Relaxed crystal structures

GeSiTe3 (P21/c), relaxed in r2SCAN:
{"group": "P2_1/c", "cell": {"a": 8.214, "b": 12.124, "c": 7.544, "beta": 104.37}, "sites": [["Ge", "4e", 0.8949, 0.0355, 0.21], ["Si", "4e", 0.7022, 0.7723, 0.8151], ["Te", "4e", 0.496, 0.7363, 0.5135], ["Te", "4e", 0.7822, -0.0252, 0.8225], ["Te", "4e", 0.9696, 0.6642, 0.8844]]}
